Relaxed crystal structures

Ca2HgSn (Fm-3m), relaxed in r2SCAN+rVV10:
{"group": "Fm-3m", "cell": {"a": 7.586}, "sites": [["Hg", "4a", 0, 0, 0], ["Sn", "4b", 0.5, 0.5, 0.5], ["Ca", "8c", 0.25, 0.25, 0.25]]}

SrHgTe2 (P3m1), relaxed in r2SCAN+rVV10:
{"group": "P3m1", "cell": {"a": 4.704, "c": 7.664}, "sites": [["Sr", "1a", 0, 0, 0], ["Hg", "1c", "2/3", "1/3", 0.4322], ["Te", "1c", "2/3", "1/3", 0.7843], ["Te", "1b", "1/3", "2/3", 0.2766]]}

SrMgTe2 (P3m1), relaxed in r2SCAN+rVV10:
{"group": "P3m1", "cell": {"a": 4.635, "c": 7.742}, "sites": [["Sr", "1a", 0, 0, 0], ["Mg", "1c", "2/3", "1/3", 0.44], ["Te", "1c", "2/3", "1/3", 0.7835], ["Te", "1b", "1/3", "2/3", 0.2914]]}

HgMnTe2 (P-4m2), relaxed in r2SCAN+rVV10:
{"group": "P-4m2", "cell": {"a": 4.532, "c": 6.348}, "sites": [["Hg", "1a", 0, 0, 0], ["Mn", "1c", 0.5, 0.5, 0.5], ["Te", "2g", 0, 0.5, 0.2656]]}

MgHgTe2 (P3m1), relaxed in r2SCAN+rVV10:
{"group": "P3m1", "cell": {"a": 4.589, "c": 7.479}, "sites": [["Hg", "1b", "1/3", "2/3", 0], ["Mg", "1c", "2/3", "1/3", 0.4933], ["Te", "1b", "1/3", "2/3", 0.3789], ["Te", "1c", "2/3", "1/3", 0.8682]]}

IrHgIn2 (P42/mnm), relaxed in r2SCAN+rVV10:
{"group": "P4_2/mnm", "cell": {"a": 7.121, "c": 6.99}, "sites": [["Ir", "4f", 0.3474, 0.3474, 0], ["Hg", "4c", 0, 0.5, 0], ["In", "8j", 0.1589, 0.1589, 0.2648]]}
